Relaxed structures from a DFT study of Si2Cl6 adsorbed on Ni-terminated δ-Ni2Si(100) (axes b < a < c)

They can include metastable forms and reference structures, such as a clean host or a free molecule. Learned potentials proposed many of the starting structures, and made any amorphous part.

A slab (Cl6Ni48Si26), relaxed in rev-vdW-DF2 with the first 32 atoms held:
80
Lattice="10.2355 0 0 -0.551 10.2207 0 0 0 25" pbc="T T F"
Ni 0.311 1.679 6
Ni 7.85 4.234 6
Ni 5.154 6.789 6
Ni 2.457 9.344 6
Ni 4.737 0.949 6.646
Ni 2.041 3.504 6.646
Ni 9.58 6.059 6.646
Ni 6.883 8.614 6.646
Si 9.008 0.055 6.872
Si 6.311 2.61 6.872
Si 3.615 5.165 6.872
Si 0.918 7.72 6.872
Si 2.542 1.332 7.232
Si -0.155 3.887 7.232
Si 7.384 6.443 7.232
Si 4.687 8.998 7.232
Ni 8.507 2.226 7.459
Ni 5.81 4.782 7.459
Ni 3.114 7.337 7.459
Ni 0.417 9.892 7.459
Ni 6.777 0.401 8.104
Ni 4.081 2.956 8.104
Ni 1.384 5.511 8.104
Ni 8.923 8.067 8.104
Ni 0.762 2.154 8.508
Ni 8.3 4.709 8.508
Ni 5.604 7.264 8.508
Ni 2.907 9.819 8.508
Ni 9.268 0.329 9.154
Ni 6.571 2.884 9.154
Ni 3.874 5.439 9.154
Ni 1.178 7.994 9.154
Si 5.001 1.22 9.329
Si 2.3 3.778 9.314
Si 9.836 6.337 9.329
Si 7.143 8.889 9.339
Si 8.732 2.465 9.789
Si 6.031 5.016 9.791
Si 3.335 7.57 9.791
Si 0.643 10.13 9.789
Ni 2.778 1.578 9.902
Ni 0.078 4.137 9.902
Ni 7.616 6.69 9.916
Ni 4.922 9.243 9.916
Ni 7.2 0.841 10.534
Ni 9.339 8.513 10.534
Ni 4.495 3.384 10.584
Ni 1.788 5.948 10.584
Ni 7.883 4.273 11.046
Ni 5.193 6.831 11.043
Ni 2.494 9.379 11.046
Ni 0.343 1.712 11.052
Ni 2.014 3.476 11.535
Ni 4.711 0.93 11.557
Ni 9.562 6.032 11.556
Ni 6.869 8.599 11.57
Si 2.521 1.316 12.213
Ni 8.475 2.198 12.227
Si 6.239 2.539 12.229
Si -0.17 3.865 12.213
Ni 5.789 4.764 12.233
Si 3.545 5.092 12.173
Si 7.377 6.433 12.235
Ni 3.097 7.314 12.233
Si 0.851 7.644 12.229
Si 4.679 8.991 12.235
Ni 0.39 9.859 12.226
Si 8.39 10.205 12.3
Ni 6.735 0.367 12.892
Ni 8.891 8.022 12.892
Ni 4.032 2.923 12.962
Ni 1.353 5.462 12.962
Cl 3.893 2.705 15.264
Cl 1.136 5.314 15.264
Cl 6.245 5.129 15.5
Cl 3.428 7.796 15.499
Si 4.52 4.405 16.311
Si 2.799 6.034 16.311
Cl 4.862 3.8 18.238
Cl 2.175 6.344 18.237

A slab (Cl6Ni48Si26), relaxed in rev-vdW-DF2 with the first 32 atoms held:
80
Lattice="10.2355 0 0 -0.551 10.2207 0 0 0 25" pbc="T T F"
Ni 0.311 1.679 6
Ni 7.85 4.234 6
Ni 5.154 6.789 6
Ni 2.457 9.344 6
Ni 4.737 0.949 6.646
Ni 2.041 3.504 6.646
Ni 9.58 6.059 6.646
Ni 6.883 8.614 6.646
Si 9.008 0.055 6.872
Si 6.311 2.61 6.872
Si 3.615 5.165 6.872
Si 0.918 7.72 6.872
Si 2.542 1.332 7.232
Si -0.155 3.887 7.232
Si 7.384 6.443 7.232
Si 4.687 8.998 7.232
Ni 8.507 2.226 7.459
Ni 5.81 4.782 7.459
Ni 3.114 7.337 7.459
Ni 0.417 9.892 7.459
Ni 6.777 0.401 8.104
Ni 4.081 2.956 8.104
Ni 1.384 5.511 8.104
Ni 8.923 8.067 8.104
Ni 0.762 2.154 8.508
Ni 8.3 4.709 8.508
Ni 5.604 7.264 8.508
Ni 2.907 9.819 8.508
Ni 9.268 0.329 9.154
Ni 6.571 2.884 9.154
Ni 3.874 5.439 9.154
Ni 1.178 7.994 9.154
Si 4.995 1.221 9.345
Si 2.303 3.773 9.325
Si 9.842 6.335 9.331
Si 7.138 8.892 9.323
Si 8.732 2.467 9.787
Si 6.039 5.02 9.786
Si 3.333 7.573 9.788
Si 0.64 10.123 9.789
Ni 2.774 1.575 9.926
Ni 0.081 4.135 9.907
Ni 7.621 6.692 9.902
Ni 4.917 9.244 9.924
Ni 7.19 0.852 10.532
Ni 4.509 3.392 10.531
Ni 1.792 5.94 10.581
Ni 9.328 8.497 10.583
Ni 0.344 1.717 11.045
Ni 7.891 4.277 11.046
Ni 5.193 6.827 11.044
Ni 2.501 9.391 11.04
Ni 2.015 3.476 11.55
Ni 6.859 8.591 11.547
Ni 4.718 0.93 11.578
Ni 9.564 6.041 11.563
Ni 8.477 2.205 12.226
Si -0.171 3.876 12.22
Ni 5.789 4.752 12.225
Si 3.556 5.099 12.176
Si 7.374 6.426 12.209
Ni 3.09 7.319 12.208
Ni 0.4 9.866 12.21
Si 8.394 10.213 12.193
Si 2.525 1.319 12.26
Si 6.241 2.537 12.303
Si 0.845 7.643 12.258
Si 4.677 8.983 12.256
Ni 6.75 0.357 12.887
Ni 4.036 2.928 12.885
Ni 1.358 5.465 12.964
Ni 8.878 8.032 12.966
Cl 1.73 4.992 15.221
Cl 8.424 8.366 15.226
Cl 8.167 5.013 15.576
Cl 1.978 8.309 15.819
Si 1.103 6.573 16.429
Si 8.986 6.707 16.359
Cl 1.696 6.122 18.338
Cl 8.27 7.024 18.252

A slab (Cl6Ni48Si26), relaxed in rev-vdW-DF2 with the first 32 atoms held:
80
Lattice="10.2355 0 0 -0.551 10.2207 0 0 0 25" pbc="T T F"
Ni 0.311 1.679 6
Ni 7.85 4.234 6
Ni 5.154 6.789 6
Ni 2.457 9.344 6
Ni 4.737 0.949 6.646
Ni 2.041 3.504 6.646
Ni 9.58 6.059 6.646
Ni 6.883 8.614 6.646
Si 9.008 0.055 6.872
Si 6.311 2.61 6.872
Si 3.615 5.165 6.872
Si 0.918 7.72 6.872
Si 2.542 1.332 7.232
Si -0.155 3.887 7.232
Si 7.384 6.443 7.232
Si 4.687 8.998 7.232
Ni 8.507 2.226 7.459
Ni 5.81 4.782 7.459
Ni 3.114 7.337 7.459
Ni 0.417 9.892 7.459
Ni 6.777 0.401 8.104
Ni 4.081 2.956 8.104
Ni 1.384 5.511 8.104
Ni 8.923 8.067 8.104
Ni 0.762 2.154 8.508
Ni 8.3 4.709 8.508
Ni 5.604 7.264 8.508
Ni 2.907 9.819 8.508
Ni 9.268 0.329 9.154
Ni 6.571 2.884 9.154
Ni 3.874 5.439 9.154
Ni 1.178 7.994 9.154
Si 4.992 1.228 9.334
Si 2.3 3.777 9.347
Si 9.845 6.328 9.334
Si 7.144 8.889 9.314
Si 8.729 2.462 9.789
Si 6.035 5.019 9.788
Si 3.339 7.574 9.788
Si 0.641 10.126 9.789
Ni 2.772 1.578 9.927
Ni 0.079 4.131 9.927
Ni 7.622 6.691 9.897
Ni 4.923 9.248 9.896
Ni 4.494 3.401 10.534
Ni 1.806 5.948 10.534
Ni 7.178 0.839 10.581
Ni 9.339 8.49 10.581
Ni 0.351 1.721 11.041
Ni 7.888 4.279 11.044
Ni 5.189 6.827 11.05
Ni 2.5 9.384 11.044
Ni 6.861 8.592 11.538
Ni 4.72 0.925 11.564
Ni 2.022 3.484 11.578
Ni 9.556 6.04 11.564
Ni 8.486 2.21 12.216
Si 6.244 2.535 12.241
Ni 5.784 4.751 12.221
Si 7.369 6.435 12.203
Ni 3.084 7.308 12.221
Si 0.846 7.649 12.242
Si 4.68 8.982 12.203
Ni 0.401 9.87 12.216
Si 8.397 10.213 12.174
Si 2.533 1.317 12.259
Si -0.169 3.878 12.259
Si 3.547 5.094 12.292
Ni 4.049 2.916 12.894
Ni 1.346 5.478 12.894
Ni 6.759 0.35 12.964
Ni 8.873 8.046 12.965
Cl 6.819 0.528 15.279
Cl 9.043 8.12 15.281
Cl 6.731 5.662 15.574
Cl 3.938 8.308 15.571
Si 7.386 7.428 16.355
Si 5.665 9.058 16.353
Cl 8.031 7.145 18.279
Cl 5.343 9.69 18.275

A slab (Cl6Ni48Si26), relaxed in rev-vdW-DF2 with the first 32 atoms held:
80
Lattice="10.2355 0 0 -0.551 10.2207 0 0 0 25" pbc="T T F"
Ni 0.311 1.679 6
Ni 7.85 4.234 6
Ni 5.154 6.789 6
Ni 2.457 9.344 6
Ni 4.737 0.949 6.646
Ni 2.041 3.504 6.646
Ni 9.58 6.059 6.646
Ni 6.883 8.614 6.646
Si 9.008 0.055 6.872
Si 6.311 2.61 6.872
Si 3.615 5.165 6.872
Si 0.918 7.72 6.872
Si 2.542 1.332 7.232
Si -0.155 3.887 7.232
Si 7.384 6.443 7.232
Si 4.687 8.998 7.232
Ni 8.507 2.226 7.459
Ni 5.81 4.782 7.459
Ni 3.114 7.337 7.459
Ni 0.417 9.892 7.459
Ni 6.777 0.401 8.104
Ni 4.081 2.956 8.104
Ni 1.384 5.511 8.104
Ni 8.923 8.067 8.104
Ni 0.762 2.154 8.508
Ni 8.3 4.709 8.508
Ni 5.604 7.264 8.508
Ni 2.907 9.819 8.508
Ni 9.268 0.329 9.154
Ni 6.571 2.884 9.154
Ni 3.874 5.439 9.154
Ni 1.178 7.994 9.154
Si 4.996 1.222 9.347
Si 2.306 3.773 9.334
Si 9.84 6.335 9.314
Si 7.137 8.894 9.333
Si 8.732 2.465 9.788
Si 6.035 5.019 9.788
Si 3.337 7.571 9.789
Si 0.639 10.128 9.788
Ni 2.775 1.576 9.927
Ni 0.083 4.136 9.896
Ni 7.619 6.693 9.897
Ni 4.918 9.244 9.927
Ni 7.19 0.846 10.534
Ni 4.502 3.393 10.535
Ni 1.8 5.935 10.581
Ni 9.323 8.505 10.581
Ni 0.349 1.724 11.044
Ni 7.885 4.271 11.05
Ni 5.196 6.829 11.045
Ni 2.497 9.386 11.041
Ni 9.557 6.037 11.538
Ni 4.718 0.928 11.578
Ni 2.017 3.485 11.564
Ni 6.865 8.59 11.563
Ni 8.48 2.195 12.22
Si -0.17 3.88 12.202
Ni 5.78 4.753 12.221
Si 3.542 5.094 12.244
Si 7.377 6.427 12.203
Ni 3.098 7.315 12.217
Si 0.858 7.657 12.174
Ni 0.396 9.875 12.216
Si 8.39 10.2 12.239
Si 2.527 1.322 12.259
Si 6.244 2.539 12.292
Si 4.678 8.983 12.259
Ni 6.745 0.361 12.893
Ni 4.042 2.922 12.894
Ni 1.332 5.49 12.965
Ni 8.904 8.016 12.964
Cl 1.489 5.56 15.282
Cl 8.962 8.203 15.278
Cl 9.396 3.116 15.565
Cl 6.616 5.777 15.574
Si -0.174 4.876 16.351
Si 8.35 6.516 16.353
Cl 0.466 4.582 18.275
Cl 8.035 7.148 18.276
